Relaxed point defects in CaB2Ge2O8 (Pnma)

Each is one defect in a periodic cell, named by the atoms that it adds and removes. Nearby atoms may have rearranged, and its site needn't be the most stable one. Unless it was free, the lattice is the bulk crystal's, which may come from another functional.

One O vacancy (B16Ca8Ge16O63, charge +2), loosely relaxed in r2SCAN:
103
Lattice="-8.0977 -7.9656 0 8.0977 -7.9656 0 0 -7.9656 9.0074" pbc="T T T"
O -2.604 -5.974 0.449
O 1.575 -7.98 0.529
O 1.574 -3.968 0.528
O 1.62 -11.937 0.585
O -6.477 -7.98 0.588
Ca -5.005 -5.975 0.567
Ca 3.031 -5.974 0.635
O 5.442 -5.973 0.583
B -2.054 -12.623 0.744
B -2.006 -7.277 0.653
B 6.041 -7.29 0.745
B -2.005 -4.672 0.653
O 4.974 -11.704 1.079
O -3.117 -11.64 1.133
O 4.978 -8.273 1.132
O -3.125 -8.211 1.079
O -0.406 -9.951 1.445
O -0.406 -1.996 1.45
Ge 0.314 -16.352 1.683
Ge 0.316 -11.525 1.682
Ge 0.344 -8.38 1.713
O -0.98 -7.229 1.687
O -0.98 -4.72 1.688
Ge 0.344 -3.569 1.714
O -0.992 -15.195 1.762
O -0.989 -12.682 1.763
O -5.043 -12.675 2.784
Ge -3.748 -11.5 2.765
Ge 4.529 -11.532 2.751
Ge -3.567 -8.386 2.75
Ge 4.35 -8.413 2.765
O 3.055 -7.238 2.785
O 3.105 -15.258 2.909
O 3.105 -12.622 2.906
O 3.69 -10.014 3.046
O -4.411 -9.899 3.047
O 0.938 -16.225 3.362
O -7.182 -11.674 3.375
O 0.942 -11.645 3.36
O 0.916 -8.24 3.374
B 2.194 -15.83 3.75
B 2.196 -12.049 3.747
B -6.088 -12.622 3.799
B 2.009 -7.292 3.799
Ca -1.317 -13.941 3.906
Ca -0.907 -5.976 3.854
O -2.549 -15.961 3.979
O 5.686 -11.996 3.97
O -2.551 -11.921 3.98
O -2.414 -7.919 3.971
O 1.435 -5.974 4.006
O -1.438 -17.936 5.026
O -5.615 -11.928 5.036
O -1.437 -9.945 5.023
O 2.48 -7.986 5.036
O 2.449 -16.131 5.07
O 2.446 -11.754 5.069
Ca 0.891 -18.077 5.242
B -2.043 -16.629 5.217
B -2.042 -11.252 5.215
B 6.111 -11.3 5.222
Ca 0.89 -9.805 5.24
B -1.986 -8.616 5.222
O -0.965 -15.641 5.602
O -0.963 -12.24 5.6
O 4.198 -13.942 5.721
O 7.213 -12.227 5.655
O -0.883 -7.689 5.654
O -3.664 -13.941 5.885
O -3.087 -16.69 6.23
Ge -4.392 -15.516 6.221
Ge 3.686 -15.538 6.223
Ge -4.39 -12.366 6.221
Ge 3.685 -12.345 6.221
O 5.053 -11.268 6.22
O -3.085 -11.192 6.23
O -3.044 -8.649 6.22
Ge -0.337 -15.518 7.247
Ge -0.337 -12.363 7.245
Ge -0.341 -20.349 7.325
O 0.966 -16.686 7.288
O 0.966 -11.195 7.286
Ge -0.342 -7.533 7.325
O 0.968 -19.19 7.356
O 0.967 -8.691 7.358
O 0.404 -13.94 7.486
O 0.402 -21.907 7.643
O -4.991 -15.618 7.875
O 3.09 -15.623 7.86
O -4.99 -12.263 7.876
O 3.089 -12.259 7.859
B 2.06 -19.242 8.313
B -6.038 -16.605 8.314
B 2.027 -16.619 8.288
B 2.026 -11.262 8.286
Ca -3.045 -17.93 8.363
Ca 5.053 -17.917 8.361
O -1.544 -15.946 8.448
O -1.542 -11.934 8.448
O -1.56 -19.927 8.51
O -5.442 -17.923 8.458
O 2.656 -17.923 8.458
O 6.533 -15.918 8.51

One Ca vacancy (B16Ca7Ge16O64, charge -2), relaxed in r2SCAN:
103
Lattice="-8.0977 -7.9656 0 8.0977 -7.9656 0 0 -7.9656 9.0074" pbc="T T T"
O -2.543 -5.975 0.438
O 1.565 -11.844 0.516
O -6.536 -8.07 0.514
O 1.542 -7.917 0.542
O 5.475 -5.974 0.499
O 1.541 -4.031 0.543
B -2.022 -12.615 0.683
B -2.04 -7.267 0.702
B 6.075 -7.298 0.682
Ca 3.077 -5.974 0.66
B -2.04 -4.683 0.702
O -3.114 -11.657 1.097
O 5.032 -11.64 1.143
O -3.066 -8.275 1.143
O 4.982 -8.255 1.097
O -0.409 -9.958 1.505
O -0.411 -1.991 1.503
Ge 0.368 -16.348 1.713
O -0.969 -15.203 1.682
O -0.968 -12.678 1.683
Ge 0.369 -11.534 1.714
Ge 0.326 -8.383 1.727
O -0.973 -7.219 1.728
O -0.972 -4.73 1.726
Ge 0.324 -3.564 1.727
O -4.999 -12.676 2.79
Ge 4.363 -11.587 2.755
Ge -3.689 -11.507 2.758
Ge 4.41 -8.41 2.758
Ge -3.736 -8.324 2.755
O 3.1 -7.24 2.79
O 3.047 -15.186 2.879
O 3.051 -12.694 2.886
O 3.682 -9.976 3.051
O -4.414 -9.939 3.051
O 0.898 -16.202 3.39
O 0.899 -11.678 3.391
O -7.137 -11.648 3.37
O 0.961 -8.266 3.369
B 1.997 -15.254 3.831
Ca -0.946 -13.942 3.821
B -6.068 -12.618 3.786
B 1.997 -12.624 3.833
B 2.031 -7.296 3.786
O -2.446 -15.939 3.924
O -2.446 -11.941 3.923
Ca -1.003 -5.975 3.857
O 1.424 -5.975 3.946
O 5.61 -11.954 3.964
O -2.494 -7.957 3.968
O 1.398 -13.94 4.072
O -1.411 -17.93 5.03
O -5.613 -11.951 5.032
O -1.413 -9.949 5.027
O 2.486 -7.963 5.032
Ca 0.981 -17.925 5.143
O 2.426 -15.968 5.09
O 2.422 -11.913 5.094
Ca 0.981 -9.955 5.144
B -2.007 -16.604 5.184
B -2.007 -11.276 5.183
B 6.071 -11.282 5.205
B -2.029 -8.631 5.206
O -0.937 -15.632 5.61
O -0.935 -12.245 5.61
O 7.148 -12.243 5.635
O -0.951 -7.671 5.634
O -3.704 -13.94 5.941
O 4.4 -13.939 5.888
O -3.062 -16.652 6.168
Ge 3.682 -15.512 6.225
Ge 3.684 -12.366 6.225
O -3.062 -11.228 6.167
O 5.004 -11.213 6.212
O -3.095 -8.701 6.214
Ge -4.407 -15.522 6.254
Ge -4.407 -12.357 6.254
Ge -0.316 -20.318 7.282
O 0.999 -19.163 7.262
O 0.959 -16.646 7.304
Ge -0.373 -15.515 7.275
Ge -0.373 -12.366 7.276
O 0.957 -11.234 7.306
O 0.999 -8.719 7.26
Ge -0.316 -7.563 7.282
O 0.387 -21.906 7.517
O 0.339 -13.941 7.571
O -4.912 -15.811 7.885
O 3.075 -15.562 7.877
O 3.076 -12.316 7.878
O -4.909 -12.07 7.886
B 2.06 -19.191 8.308
B -6.039 -16.655 8.308
B 2.016 -16.553 8.302
B 2.015 -11.327 8.303
O -1.562 -19.899 8.45
Ca 4.985 -18.005 8.363
Ca -3.113 -17.843 8.359
O 6.536 -15.946 8.449
O -5.471 -18.007 8.484
O 2.628 -17.839 8.482
O -1.547 -15.987 8.485
O -1.548 -11.894 8.484

One Ca vacancy (B16Ca7Ge16O64, charge -1, atomic moments summing to 0.9 μB), loosely relaxed in r2SCAN:
103
Lattice="-8.0977 -7.9656 0 8.0977 -7.9656 0 0 -7.9656 9.0074" pbc="T T T"
O -2.528 -5.975 0.398
O 1.585 -11.842 0.528
O -6.514 -8.072 0.525
O 1.533 -7.904 0.539
O 5.484 -5.974 0.501
O 1.535 -4.045 0.539
B -2.02 -12.615 0.687
B -2.029 -7.278 0.696
B 6.077 -7.299 0.687
Ca 3.086 -5.975 0.669
B -2.029 -4.673 0.695
O -3.114 -11.656 1.096
O 5.017 -11.67 1.138
O 4.982 -8.258 1.096
O -3.082 -8.246 1.138
O -0.404 -9.952 1.499
O -0.405 -1.998 1.499
Ge 0.361 -16.349 1.708
O -0.967 -15.2 1.693
O -0.965 -12.68 1.691
Ge 0.362 -11.53 1.709
Ge 0.329 -8.376 1.738
O -0.977 -7.218 1.724
O -0.976 -4.733 1.722
Ge 0.33 -3.573 1.738
O -5 -12.671 2.793
Ge 4.37 -11.594 2.757
Ge -3.695 -11.497 2.752
Ge 4.402 -8.417 2.752
Ge -3.731 -8.317 2.756
O 3.097 -7.244 2.793
O 3.04 -15.159 2.871
O 3.044 -12.719 2.877
O 3.67 -9.993 3.03
O -4.426 -9.92 3.029
O 0.924 -16.21 3.378
O -7.142 -11.652 3.38
O 0.926 -11.669 3.379
O 0.955 -8.262 3.379
B 1.983 -15.247 3.845
Ca -0.987 -13.941 3.822
B -6.066 -12.618 3.793
B 1.984 -12.632 3.848
B 2.031 -7.296 3.793
O -2.456 -15.955 3.919
O -2.455 -11.927 3.919
Ca -0.974 -5.974 3.874
O 5.597 -11.974 3.971
O -2.503 -7.939 3.973
O 1.433 -5.974 3.956
O 1.383 -13.94 4.082
O -1.419 -17.939 5.02
O -5.611 -11.946 5.037
O -1.42 -9.94 5.017
O 2.486 -7.969 5.037
Ca 0.976 -17.937 5.144
O 2.435 -15.962 5.081
O 2.434 -11.917 5.083
Ca 0.975 -9.942 5.143
B -2.011 -16.613 5.177
B -2.01 -11.267 5.176
B 6.067 -11.288 5.211
B -2.031 -8.626 5.211
O -0.933 -15.642 5.594
O -0.931 -12.237 5.592
O 7.148 -12.245 5.634
O -0.951 -7.67 5.635
O 4.4 -13.941 5.88
O -3.7 -13.939 5.963
O -3.056 -16.658 6.172
Ge -4.398 -15.529 6.248
Ge 3.688 -15.511 6.231
Ge 3.688 -12.371 6.232
O -3.054 -11.222 6.171
O 5.001 -11.213 6.216
O -3.096 -8.702 6.218
Ge -4.398 -12.351 6.251
Ge -0.316 -20.319 7.279
O 1.002 -19.166 7.276
O 0.957 -16.646 7.301
Ge -0.376 -15.519 7.259
Ge -0.375 -12.361 7.257
O 0.958 -11.233 7.301
O 1.001 -8.715 7.273
Ge -0.316 -7.56 7.28
O 0.397 -21.905 7.516
O 0.323 -13.94 7.563
O -4.893 -15.842 7.884
O 3.071 -15.56 7.877
O 3.072 -12.318 7.878
O -4.892 -12.038 7.887
B 2.062 -19.183 8.314
B -6.037 -16.662 8.311
B 2.008 -16.539 8.304
B 2.009 -11.339 8.304
Ca 4.982 -17.992 8.358
Ca -3.114 -17.856 8.357
O -1.55 -19.9 8.458
O -5.484 -18.015 8.508
O 2.613 -17.828 8.509
O -1.552 -15.984 8.481
O 6.546 -15.945 8.458
O -1.55 -11.898 8.48

One B vacancy (B15Ca8Ge16O64, charge -3), loosely relaxed in r2SCAN:
103
Lattice="-8.0977 -7.9656 0 8.0977 -7.9656 0 0 -7.9656 9.0074" pbc="T T T"
O -6.57 -7.988 0.511
O 1.514 -7.887 0.5
O 5.539 -5.997 0.47
O -2.647 -5.888 0.538
O 1.622 -4.037 0.496
O 1.584 -11.865 0.565
Ca 3.132 -5.979 0.598
B -1.955 -12.657 0.675
B 6.119 -7.309 0.723
B -2.108 -7.223 0.72
Ca -5.062 -5.974 0.729
B -2.067 -4.559 0.806
O -3.064 -11.707 1.097
O 4.987 -8.218 1.097
O -0.402 -9.921 1.225
O -3.202 -8.16 1.155
O 5.101 -11.53 1.288
O -0.326 -2.036 1.287
O -0.909 -12.709 1.647
Ge 0.289 -8.368 1.672
O -1.041 -7.228 1.722
O -0.91 -4.739 1.716
Ge 0.396 -3.582 1.682
Ge 0.359 -16.413 1.757
O -0.949 -15.236 1.759
Ge 0.348 -11.459 1.772
O 3.296 -12.996 2.65
Ge 4.338 -8.457 2.727
O 3.058 -7.246 2.742
O 2.857 -15.358 2.825
O -4.944 -12.723 2.811
Ge -3.633 -11.555 2.757
O 3.489 -9.973 2.759
Ge -3.802 -8.356 2.818
O -4.401 -10.006 2.942
Ge 4.194 -11.608 2.954
O -7.058 -11.625 3.317
O 0.913 -8.268 3.319
O 0.875 -16.525 3.421
O 0.609 -11.518 3.448
B 1.982 -7.29 3.721
B -6.057 -12.647 3.754
Ca -1.082 -5.935 3.826
O -2.559 -16.076 3.939
Ca -0.608 -13.673 3.888
O 1.371 -5.971 3.851
B 1.911 -15.485 3.974
O -2.424 -11.886 3.973
O 5.653 -11.826 4.007
O -2.547 -7.962 4.001
O 1.344 -14.387 4.507
O 2.997 -11.331 4.893
O 2.659 -16.367 5.003
Ca 1.097 -10.059 5.033
O 2.433 -7.91 5.002
O -5.645 -12.046 5.061
O -1.42 -9.895 5.119
Ca 0.98 -18.049 5.175
O -1.357 -17.884 5.151
B -2.07 -16.616 5.214
B -2.024 -11.209 5.245
B 6.165 -11.259 5.255
B -2.033 -8.59 5.275
O -1.134 -15.531 5.638
O 7.329 -12.219 5.563
O -0.96 -7.584 5.631
O -0.999 -12.193 5.711
O 4.305 -13.916 5.824
O -3.683 -13.949 6.014
Ge 3.755 -12.248 6.123
O -3.173 -16.744 6.194
Ge -4.436 -15.532 6.209
Ge 3.651 -15.51 6.174
O -3.14 -11.153 6.189
Ge -4.401 -12.366 6.262
O -3.034 -8.597 6.328
O 5.265 -11.34 6.379
Ge -0.451 -15.474 7.249
O 1.03 -11.273 7.246
Ge -0.294 -20.347 7.26
O 1.012 -19.18 7.306
O 0.872 -16.631 7.277
Ge -0.37 -12.324 7.34
O 0.979 -8.745 7.26
Ge -0.316 -7.569 7.274
O 0.431 -21.924 7.561
O 0.262 -13.925 7.664
O 2.999 -15.541 7.817
O 3.164 -12.24 7.817
O -5.026 -15.645 7.865
O -4.943 -12.164 7.929
B 2.042 -19.181 8.339
B -6.076 -16.629 8.288
B 1.962 -16.531 8.257
B 2.088 -11.311 8.252
Ca -3.031 -17.934 8.377
O 2.601 -17.833 8.448
O -1.489 -19.925 8.463
Ca 5.009 -17.952 8.465
O -5.451 -17.941 8.471
O 6.617 -15.976 8.51
O -1.665 -15.891 8.469
O -1.575 -11.85 8.519

One B vacancy (B15Ca8Ge16O64, charge -2, atomic moments summing to 0.9 μB), loosely relaxed in r2SCAN:
103
Lattice="-8.0977 -7.9656 0 8.0977 -7.9656 0 0 -7.9656 9.0074" pbc="T T T"
O 1.565 -11.878 0.549
O -6.576 -7.977 0.497
O 1.55 -7.883 0.496
O 5.512 -6.004 0.484
O 1.561 -4.034 0.513
O -2.686 -5.986 0.612
Ca 3.111 -5.973 0.615
B -1.975 -12.661 0.675
B -2.052 -7.288 0.719
B 6.101 -7.313 0.723
Ca -5.084 -5.95 0.673
B -2.159 -4.64 0.886
O -3.082 -11.707 1.106
O -3.054 -8.329 1.14
O 4.99 -8.248 1.102
O -0.366 -9.918 1.194
O 4.903 -11.709 1.369
O -0.375 -2.026 1.357
O -0.923 -12.701 1.646
Ge 0.34 -16.389 1.726
Ge 0.342 -8.385 1.676
O -0.974 -7.228 1.697
Ge 0.336 -3.592 1.709
O -0.966 -15.221 1.76
Ge 0.345 -11.459 1.77
O -0.99 -4.729 1.783
O 3.002 -12.933 2.686
Ge 4.344 -8.457 2.736
O -5.045 -7.401 2.713
O -4.978 -12.714 2.801
Ge -3.639 -11.585 2.774
O 3.464 -9.961 2.782
Ge -3.663 -8.442 2.788
O 3.075 -7.236 2.754
Ge 4.048 -11.612 3.119
O -4.365 -10.025 3.067
O -7.095 -11.632 3.335
O 0.936 -8.268 3.332
O 0.975 -16.413 3.364
O 0.563 -11.479 3.457
B 2.005 -7.291 3.739
B 2.061 -15.42 3.774
Ca -0.67 -13.634 3.846
B -6.072 -12.641 3.765
O -2.532 -16.059 3.925
Ca -1.04 -5.959 3.855
O 1.385 -5.977 3.887
O -2.434 -11.931 3.993
O 5.58 -11.868 4.036
O -2.484 -7.96 4.002
O 1.522 -14.155 4.058
O 2.999 -11.387 4.874
O 2.603 -16.151 4.984
Ca 1.064 -10.033 5.047
O 2.47 -7.927 5.009
O -1.349 -17.903 5.098
O -5.647 -12.017 5.054
O -1.418 -9.921 5.119
Ca 1.007 -17.984 5.154
B -2.026 -16.612 5.182
B 6.149 -11.266 5.255
B -2.033 -11.228 5.261
B -2.005 -8.607 5.277
O -1.018 -15.554 5.58
O 7.281 -12.24 5.575
O -1.025 -12.215 5.747
O -0.938 -7.613 5.65
O 4.332 -13.884 5.831
O -3.675 -13.939 6.016
O -3.097 -16.7 6.192
Ge -4.402 -15.532 6.214
Ge 3.696 -15.482 6.187
Ge 3.774 -12.235 6.171
O -3.148 -11.15 6.201
Ge -4.41 -12.361 6.253
O -3.038 -8.616 6.301
O 5.246 -11.28 6.39
Ge -0.415 -15.471 7.232
Ge -0.304 -20.344 7.262
O 0.99 -19.162 7.295
O 0.922 -16.61 7.259
O 0.957 -11.243 7.288
O 1.005 -8.727 7.252
Ge -0.304 -7.566 7.293
Ge -0.431 -12.318 7.394
O 0.435 -21.915 7.565
O 0.287 -13.907 7.614
O 3.046 -15.55 7.824
O 3.098 -12.248 7.816
O -4.981 -15.669 7.877
O -4.967 -12.172 7.915
B 2.022 -19.181 8.326
B -6.062 -16.631 8.285
B 1.993 -16.529 8.257
B 2.032 -11.3 8.274
Ca -3.006 -17.929 8.38
O -1.629 -15.881 8.434
O -1.517 -19.942 8.457
O -5.465 -17.951 8.485
Ca 4.969 -17.994 8.507
O 2.601 -17.844 8.451
O 6.615 -15.979 8.514
O -1.661 -11.909 8.589

One Ge vacancy (B16Ca8Ge15O64, charge -4), loosely relaxed in r2SCAN:
103
Lattice="-8.0977 -7.9656 0 8.0977 -7.9656 0 0 -7.9656 9.0074" pbc="T T T"
O 1.219 -7.792 0.084
O -2.724 -5.839 0.319
O -6.575 -8 0.489
O 1.624 -3.932 0.519
O 1.462 -11.923 0.566
B -2.32 -7.236 0.628
Ca 2.891 -6.085 0.579
Ca -5.09 -6.029 0.632
B -2.005 -4.639 0.635
B -2.063 -12.784 0.736
O -3.535 -8.117 0.737
O 5.405 -6.135 0.659
B 6.055 -7.406 0.851
O -3.14 -11.809 1.085
O 5.128 -11.565 1.155
O -0.835 -10.043 1.209
O 5.053 -8.403 1.303
O -0.368 -2.052 1.508
O -0.884 -4.876 1.585
Ge 0.384 -16.409 1.741
O -0.972 -12.8 1.688
Ge 0.13 -11.373 1.659
Ge 0.364 -3.637 1.707
O -0.953 -15.284 1.831
O -1.877 -7.306 2.016
Ge -3.388 -8.195 2.597
O 3.102 -12.606 2.703
Ge -3.633 -11.487 2.738
O 2.988 -7.258 2.689
O 3.219 -15.154 2.763
O -4.98 -12.619 2.834
Ge 4.461 -11.503 2.782
O -4.139 -9.829 2.866
Ge 4.354 -8.333 2.946
O 3.721 -9.961 3.182
O 1.093 -16.269 3.339
O 0.91 -11.616 3.286
O -7.136 -11.668 3.363
O 0.799 -8.035 3.551
B 2.165 -15.234 3.725
B 2.005 -12.578 3.676
O 1.457 -13.93 3.82
B -6.015 -12.569 3.845
B 1.935 -7.293 3.788
Ca -0.783 -6.359 3.767
Ca -0.921 -13.973 3.927
O 5.72 -11.924 3.921
O -2.466 -11.966 3.971
O -2.501 -15.841 4.134
O 1.578 -5.901 4.171
O -2.71 -7.952 4.257
Ca 0.974 -9.823 4.922
O 2.708 -8.077 4.927
O 2.552 -15.845 5.011
O 2.483 -11.963 4.969
O -5.565 -11.78 5.048
O -1.433 -9.966 5.047
O -1.385 -17.893 5.081
Ca 0.965 -17.871 5.12
B -2.01 -11.292 5.214
B 6.125 -11.278 5.196
B -2.064 -8.682 5.32
B -1.923 -16.551 5.409
O -0.927 -12.246 5.607
O 7.191 -12.249 5.618
O -1.004 -7.696 5.75
O -0.874 -15.644 5.854
O -3.723 -13.907 5.943
O 4.484 -13.922 6.008
Ge -4.338 -15.535 6.227
Ge 3.797 -15.532 6.195
Ge 3.708 -12.355 6.181
O -3.048 -11.253 6.247
O 5.031 -11.211 6.156
Ge -4.422 -12.333 6.273
O -3.007 -16.66 6.39
O -3.046 -8.785 6.394
O 1.145 -16.719 7.046
Ge -0.295 -12.34 7.245
Ge -0.356 -20.389 7.28
O 0.913 -19.181 7.339
O 1.015 -11.183 7.253
O 0.948 -8.75 7.26
O 0.507 -13.863 7.445
Ge -0.356 -7.595 7.368
O 0.405 -21.952 7.578
Ge -0.07 -15.538 7.635
O -5.154 -15.521 7.774
O 3.106 -12.25 7.832
O 3.229 -15.694 7.872
O -5.028 -12.202 7.925
B -6.057 -16.613 8.227
B 2.015 -16.578 8.218
B 2.083 -11.24 8.239
O -1.684 -20.185 8.396
B 1.953 -19.209 8.381
O -5.399 -17.894 8.389
Ca 4.951 -17.895 8.439
O -1.485 -11.859 8.453
Ca -2.741 -17.943 8.566
O 2.572 -17.904 8.583
O 6.573 -16.022 8.602
O -1.544 -15.812 8.554

One Ge vacancy (B16Ca8Ge15O64, charge -3, atomic moments summing to 0.9 μB), loosely relaxed in r2SCAN:
103
Lattice="-8.0977 -7.9656 0 8.0977 -7.9656 0 0 -7.9656 9.0074" pbc="T T T"
O 1.177 -8 0.206
O -2.671 -5.914 0.317
O 1.629 -12 0.538
O -6.605 -7.998 0.489
O 1.609 -3.932 0.525
B -2.34 -7.325 0.648
Ca -5.048 -6.065 0.631
Ca 2.966 -6.058 0.624
B -1.986 -4.698 0.645
B -1.985 -12.611 0.733
O 5.468 -5.969 0.655
O -3.59 -8.149 0.762
B 6.056 -7.286 0.833
O -3.021 -11.613 1.129
O -0.268 -9.834 1.132
O 5.124 -11.633 1.151
O 5.004 -8.249 1.258
O -0.408 -2.037 1.513
Ge 0.389 -11.355 1.644
O -0.879 -4.901 1.619
Ge 0.344 -16.384 1.741
O -0.884 -12.619 1.679
Ge 0.342 -3.628 1.704
O -0.952 -15.199 1.813
O -1.899 -7.413 2.039
Ge -3.457 -8.211 2.635
O 2.939 -7.268 2.678
O 3.15 -15.181 2.773
O 3.151 -12.662 2.765
O -4.949 -12.643 2.775
Ge -3.638 -11.462 2.771
Ge 4.477 -11.521 2.784
Ge 4.325 -8.319 2.907
O -4.202 -9.833 2.954
O 3.727 -9.964 3.091
O -7.096 -11.644 3.336
O 1.013 -11.598 3.307
O 1.015 -16.248 3.359
O 0.746 -8.018 3.558
B 2.052 -12.599 3.73
B 2.11 -15.241 3.751
B -5.992 -12.574 3.802
B 1.893 -7.29 3.776
Ca -0.812 -6.357 3.76
Ca -0.931 -13.956 3.92
O 1.443 -13.924 3.868
O 5.737 -11.914 3.93
O -2.461 -11.974 3.984
O -2.512 -15.857 4.083
O 1.571 -5.885 4.145
O -2.814 -7.932 4.309
Ca 0.935 -9.808 4.935
O 2.657 -8.081 4.908
O 2.491 -15.862 5.039
O 2.511 -11.985 5.017
O -5.491 -11.782 4.986
O -1.467 -9.943 5.032
O -1.393 -17.875 5.081
Ca 0.989 -17.918 5.095
B -1.99 -11.287 5.22
B 6.136 -11.265 5.198
B -2.12 -8.671 5.343
B -1.977 -16.552 5.359
O -0.88 -12.235 5.604
O 7.218 -12.213 5.614
O -1.059 -7.68 5.749
O -0.957 -15.607 5.835
O -3.704 -13.934 5.881
O 4.484 -13.953 6.103
Ge -4.395 -15.521 6.197
Ge 3.743 -15.548 6.218
Ge 3.725 -12.379 6.221
Ge -4.37 -12.35 6.223
O 5.043 -11.225 6.168
O -3.074 -16.669 6.327
O -2.997 -11.273 6.265
O -3.092 -8.795 6.444
O 1.034 -16.787 7.076
Ge -0.332 -20.352 7.274
O 1.028 -19.26 7.294
Ge -0.289 -12.396 7.258
O 1.026 -11.243 7.251
O 0.888 -8.758 7.266
Ge -0.394 -7.57 7.356
O 0.359 -21.936 7.601
Ge -0.21 -15.612 7.552
O 0.441 -13.954 7.585
O -5.188 -15.53 7.757
O 3.054 -15.655 7.872
O -4.934 -12.259 7.885
O 3.156 -12.213 7.885
B 1.969 -16.677 8.207
B -6.114 -16.605 8.225
B 2.066 -19.288 8.321
B 2.065 -11.253 8.255
O -1.612 -19.995 8.413
O -5.449 -17.886 8.384
Ca -3.028 -17.941 8.381
O 2.635 -17.948 8.494
Ca 5.027 -17.925 8.473
O -1.462 -11.899 8.473
O -1.591 -15.96 8.572
O 6.538 -15.948 8.603

One interstitial O atom (B16Ca8Ge16O65, charge -2), loosely relaxed in r2SCAN:
105
Lattice="-8.0977 -7.9656 0 8.0977 -7.9656 0 0 -7.9656 9.0074" pbc="T T T"
O 5.613 -6.109 0.304
O -2.484 -5.835 0.303
O 1.537 -12.077 0.515
O -6.495 -7.987 0.524
O 1.537 -7.833 0.515
O 1.602 -3.957 0.524
B -2.1 -12.722 0.678
B 6.147 -7.386 0.656
B -2.099 -7.188 0.678
Ca -4.917 -6.062 0.698
Ca 3.18 -5.882 0.698
B -1.95 -4.559 0.656
O -3.351 -12.087 1.077
O 5.042 -11.604 1.13
O 5.043 -8.307 1.13
O -3.351 -7.821 1.078
O -0.165 -9.955 1.172
O -0.334 -1.989 1.513
Ge 0.403 -16.347 1.746
O -0.928 -15.209 1.684
O -1.064 -12.657 1.745
Ge 0.31 -11.561 1.673
Ge 0.31 -8.349 1.672
O -1.063 -7.252 1.744
O -0.928 -4.702 1.684
Ge 0.403 -3.562 1.746
O -2.697 -9.955 2.1
Ge -3.693 -11.352 2.749
Ge -3.693 -8.557 2.749
O 3.112 -12.67 2.766
Ge 4.434 -11.52 2.776
Ge 4.434 -8.389 2.775
O 3.112 -7.24 2.765
O 3.088 -15.251 2.852
O -5.01 -12.624 2.853
O 3.703 -9.955 3.098
O 0.957 -11.61 3.317
O 0.957 -8.299 3.316
O 0.913 -16.182 3.417
O -7.185 -11.693 3.417
O -4.758 -9.954 3.384
B 2.022 -12.598 3.743
B 2.022 -7.311 3.742
B 2.029 -15.232 3.8
B -6.069 -12.643 3.8
Ca -1.017 -13.918 3.86
O 1.402 -13.894 3.897
Ca -1.017 -5.993 3.859
O 1.402 -6.015 3.897
O -2.442 -15.932 3.964
O -2.583 -12.001 4.021
O 5.656 -11.943 3.963
O -2.583 -7.909 4.023
O 2.49 -11.928 4.999
O -1.469 -9.956 4.99
O 2.49 -7.982 4.998
O -1.365 -17.92 5.054
Ca 1.134 -17.92 5.074
O 2.382 -15.802 5.136
O -5.716 -12.072 5.136
Ca 0.941 -9.955 5.1
B -1.987 -16.611 5.231
B -2.063 -11.282 5.18
B 6.111 -11.265 5.232
B -2.062 -8.629 5.18
O -0.931 -12.214 5.611
O -0.931 -7.697 5.611
O -0.95 -15.614 5.657
O 7.148 -12.262 5.657
O -3.649 -13.954 5.966
O 4.451 -13.921 5.966
O -3.063 -16.68 6.205
Ge -4.382 -15.536 6.199
Ge 3.704 -15.492 6.235
Ge -4.394 -12.382 6.236
Ge 3.716 -12.339 6.199
O -3.079 -11.221 6.242
O 5.035 -11.194 6.205
O -3.079 -8.69 6.242
Ge -0.364 -20.325 7.315
O 0.973 -19.189 7.32
O 0.972 -16.653 7.319
Ge -0.365 -15.517 7.315
Ge -0.345 -12.317 7.267
O 1.007 -11.202 7.258
O 1.008 -8.707 7.258
Ge -0.344 -7.594 7.267
O 0.306 -21.927 7.599
O 0.304 -13.914 7.599
O -5.01 -15.613 7.835
O 3.086 -12.263 7.835
O 3.149 -15.679 7.906
O -4.949 -12.196 7.908
B 2.016 -19.264 8.339
Ca 4.959 -17.921 8.342
B -6.035 -16.606 8.266
B 2.016 -16.577 8.338
B 2.062 -11.27 8.266
O -5.42 -17.921 8.446
O -1.576 -19.88 8.517
O 6.632 -16.133 8.492
O -1.577 -15.962 8.517
O -1.465 -11.743 8.493
O 2.562 -17.921 8.598
Ca -3.007 -17.921 8.708
